Relaxed structures: MoCu3Se4

In MoCu3Se4, one Se atom in 16 was replaced by P, S or Cl. All runs used one cell of 32 atoms, in which the atoms and the lattice relaxed.

P substituting for Se in MoCu3Se4 (P-43m), 1 in 16, relaxed in r2SCAN:
{"group": "R3m", "cell": {"a": 15.789, "c": 9.719}, "sites": [["Cu", "9b", 0.0803, 0.1606, 0.42], ["Cu", "9b", 0.1658, 0.0829, 0.0832], ["Cu", "18c", 0.083, 0.4158, 0.4162], ["Mo", "3a", 0, 0, 0.2511], ["Mo", "9b", 0.0008, 0.5004, 0.2496], ["P", "3a", 0, 0, 0.4844], ["Se", "9b", 0.0837, 0.1674, 0.1673], ["Se", "9b", 0.1667, 0.3334, 0.8319], ["Se", "9b", 0.1672, 0.0836, 0.8333], ["Se", "18c", 0.0847, 0.4176, 0.1671]]}

P substituting for Se in MoCu3Se4 (P-43m), 1 in 16, relaxed in PBEsol:
{"group": "R3m", "cell": {"a": 15.563, "c": 9.573}, "sites": [["Cu", "9b", 0.0807, 0.1615, 0.4199], ["Cu", "9b", 0.1661, 0.0831, 0.0833], ["Cu", "18c", 0.083, 0.4158, 0.4162], ["Mo", "3a", 0, 0, 0.2506], ["Mo", "9b", 0.0008, 0.5004, 0.2495], ["P", "3a", 0, 0, 0.4881], ["Se", "9b", 0.085, 0.17, 0.1661], ["Se", "9b", 0.1647, 0.0823, 0.8325], ["Se", "9b", 0.1667, 0.3335, 0.8357], ["Se", "18c", 0.086, 0.4165, 0.1657]]}

P substituting for Se in MoCu3Se4 (P-43m), 1 in 16, relaxed in HSE06:
{"group": "R3m", "cell": {"a": 15.997, "c": 9.867}, "sites": [["Cu", "9b", 0.0807, 0.1615, 0.4189], ["Cu", "9b", 0.1659, 0.083, 0.0828], ["Cu", "18c", 0.0829, 0.4156, 0.4163], ["Mo", "3a", 0, 0, 0.2517], ["Mo", "9b", 0.001, 0.5005, 0.2499], ["P", "3a", 0, 0, 0.4783], ["Se", "9b", 0.0002, 0.5001, 0.4928], ["Se", "9b", 0.0819, 0.1639, 0.1693], ["Se", "9b", 0.1712, 0.0856, 0.8351], ["Se", "18c", 0.0031, 0.2505, 0.5028]]}

S substituting for Se in MoCu3Se4 (P-43m), 1 in 16, relaxed in r2SCAN:
{"group": "R3m", "cell": {"a": 15.793, "c": 9.729}, "sites": [["Cu", "9b", 0.0811, 0.1622, 0.1702], ["Cu", "9b", 0.1669, 0.0834, 0.8335], ["Cu", "18c", 0.083, 0.4155, 0.1664], ["Mo", "3a", 0, 0, 0.9991], ["Mo", "9b", 0.0011, 0.5005, 0.0001], ["S", "3a", 0, 0, 0.2338], ["Se", "9b", 0.0004, 0.5002, 0.2492], ["Se", "9b", 0.0836, 0.1672, 0.9179], ["Se", "9b", 0.1673, 0.0837, 0.5844], ["Se", "18c", 0.085, 0.4174, 0.9172]]}

S substituting for Se in MoCu3Se4 (P-43m), 1 in 16, relaxed in PBEsol:
{"group": "R3m", "cell": {"a": 15.539, "c": 9.578}, "sites": [["Cu", "9b", 0.0812, 0.1624, 0.4196], ["Cu", "9b", 0.1672, 0.0836, 0.0835], ["Cu", "18c", 0.083, 0.4153, 0.4161], ["Mo", "3a", 0, 0, 0.2485], ["Mo", "9b", 0.0013, 0.5006, 0.2499], ["S", "3a", 0, 0, 0.4864], ["Se", "9b", 0.0007, 0.5004, 0.5031], ["Se", "9b", 0.0851, 0.1701, 0.1663], ["Se", "9b", 0.1647, 0.0824, 0.8332], ["Se", "18c", 0.0866, 0.416, 0.1655]]}

S substituting for Se in MoCu3Se4 (P-43m), 1 in 16, relaxed in HSE06:
{"group": "R3m", "cell": {"a": 16.024, "c": 9.878}, "sites": [["Cu", "9b", 0.0831, 0.1663, 0.9158], ["Cu", "9b", 0.1616, 0.0808, 0.5812], ["Cu", "18c", 0.001, 0.2513, 0.2507], ["Mo", "3a", 0, 0, 0.7509], ["Mo", "9b", 0.1673, 0.3346, 0.0834], ["S", "3a", 0, 0, 0.5223], ["Se", "9b", 0.0857, 0.1714, 0.1635], ["Se", "9b", 0.163, 0.0815, 0.8303], ["Se", "9b", 0.167, 0.3339, 0.8405], ["Se", "18c", 0.0861, 0.4164, 0.1645]]}

Cl substituting for Se in MoCu3Se4 (P-43m), 1 in 16, relaxed in r2SCAN:
{"group": "R3m", "cell": {"a": 15.796, "c": 9.77}, "sites": [["Cl", "3a", 0, 0, 0.4793], ["Cu", "9b", 0.0833, 0.1666, 0.9191], ["Cu", "9b", 0.1743, 0.0872, 0.5898], ["Cu", "18c", 0.0013, 0.2518, 0.2516], ["Mo", "3a", 0, 0, 0.7275], ["Mo", "9b", 0.1677, 0.3353, 0.0853], ["Se", "9b", 0.0843, 0.1686, 0.1646], ["Se", "9b", 0.1631, 0.0816, 0.8351], ["Se", "9b", 0.1669, 0.3339, 0.8375], ["Se", "18c", 0.002, 0.25, 0.4997]]}

Cl substituting for Se in MoCu3Se4 (P-43m), 1 in 16, relaxed in PBEsol:
{"group": "R3m", "cell": {"a": 15.527, "c": 9.626}, "sites": [["Cl", "3a", 0, 0, 0.515], ["Cu", "9b", 0.0863, 0.1726, 0.4106], ["Cu", "9b", 0.1667, 0.0834, 0.0822], ["Cu", "18c", 0.0825, 0.4143, 0.4153], ["Mo", "3a", 0, 0, 0.2651], ["Mo", "9b", 0.002, 0.501, 0.2492], ["Se", "9b", 0.001, 0.5005, 0.5012], ["Se", "9b", 0.0837, 0.1674, 0.1627], ["Se", "9b", 0.1658, 0.0829, 0.8346], ["Se", "18c", 0.0873, 0.4156, 0.1662]]}

Cl substituting for Se in MoCu3Se4 (P-43m), 1 in 16, relaxed in HSE06:
{"group": "R3m", "cell": {"a": 16.019, "c": 9.925}, "sites": [["Cl", "3a", 0, 0, 0.5186], ["Cu", "9b", 0.0875, 0.175, 0.41], ["Cu", "9b", 0.1664, 0.0832, 0.0799], ["Cu", "18c", 0.0828, 0.4148, 0.4151], ["Mo", "3a", 0, 0, 0.2745], ["Mo", "9b", 0.0026, 0.5013, 0.2474], ["Se", "9b", 0.0003, 0.5001, 0.4886], ["Se", "9b", 0.0799, 0.1597, 0.1672], ["Se", "9b", 0.1729, 0.0865, 0.8375], ["Se", "18c", 0.0017, 0.2502, 0.5025]]}
